Relaxed structures: R-3m Sb2Te3(0001) on R-3m Bi2Te3(0001)

1 cell of Sb2Te3(0001) on 1 of Bi2Te3(0001), with [2-1-10] along [1-210]; the film is strained by +2.6% and +2.6% in the plane and −3.4% along its normal. The learned potential PET-MAD placed the film on the substrate, for up to three pairs of terminations. DFT then relaxed up to 6 Å on each side of the interface, with the rest of the substrate held and the rest of the film rigid, and the same atoms of each slab alone.

The interface (6 Bi, 6 Sb and 18 Te atoms), relaxed in r2SCAN+rVV10:
30
Lattice="4.3932 0 0 -2.1966 3.8046 0 0 0 72" pbc="T T F"
Te 0.007 0.005 6.607
Bi 2.203 1.273 8.314
Te 0.003 2.54 10.378
Bi 0 0 12.415
Te 2.197 1.268 14.134
Te 0 2.536 17.146
Bi 0 0 18.865
Te 2.197 1.268 20.904
Bi 0 2.536 22.942
Te 0 0 24.661
Te 2.197 1.268 27.673
Bi 0 2.536 29.392
Te 2.191 3.804 31.442
Bi 2.186 1.268 33.489
Te -0.011 2.536 35.207
Te 2.189 3.793 38.154
Sb 2.18 1.261 39.811
Te -0.014 2.529 41.744
Sb 2.177 3.799 43.682
Te 2.178 1.263 45.331
Te -0.019 2.532 48.219
Sb 2.177 3.799 49.869
Te 2.178 1.264 51.79
Sb -0.019 2.531 53.711
Te 2.178 3.799 55.36
Te 2.178 1.264 58.248
Sb -0.019 2.531 59.898
Te 2.176 3.8 61.817
Sb 2.177 1.264 63.75
Te -0.017 2.533 65.394

The strained slab of R-3m Sb2Te3(0001) alone (6 Sb and 9 Te atoms), relaxed in r2SCAN+rVV10:
15
Lattice="4.3932 0 0 -2.1966 3.8046 0 0 0 40.32" pbc="T T F"
Te 2.182 3.794 6.556
Sb 2.181 1.261 8.199
Te -0.018 2.527 10.13
Sb 2.177 3.794 12.051
Te 2.177 1.258 13.701
Te -0.019 2.527 16.589
Sb 2.177 3.794 18.239
Te 2.177 1.258 20.159
Sb -0.02 2.526 22.08
Te 2.177 3.794 23.73
Te 2.177 1.259 26.618
Sb -0.02 2.526 28.268
Te 2.176 3.795 30.187
Sb 2.176 1.258 32.12
Te -0.018 2.528 33.764
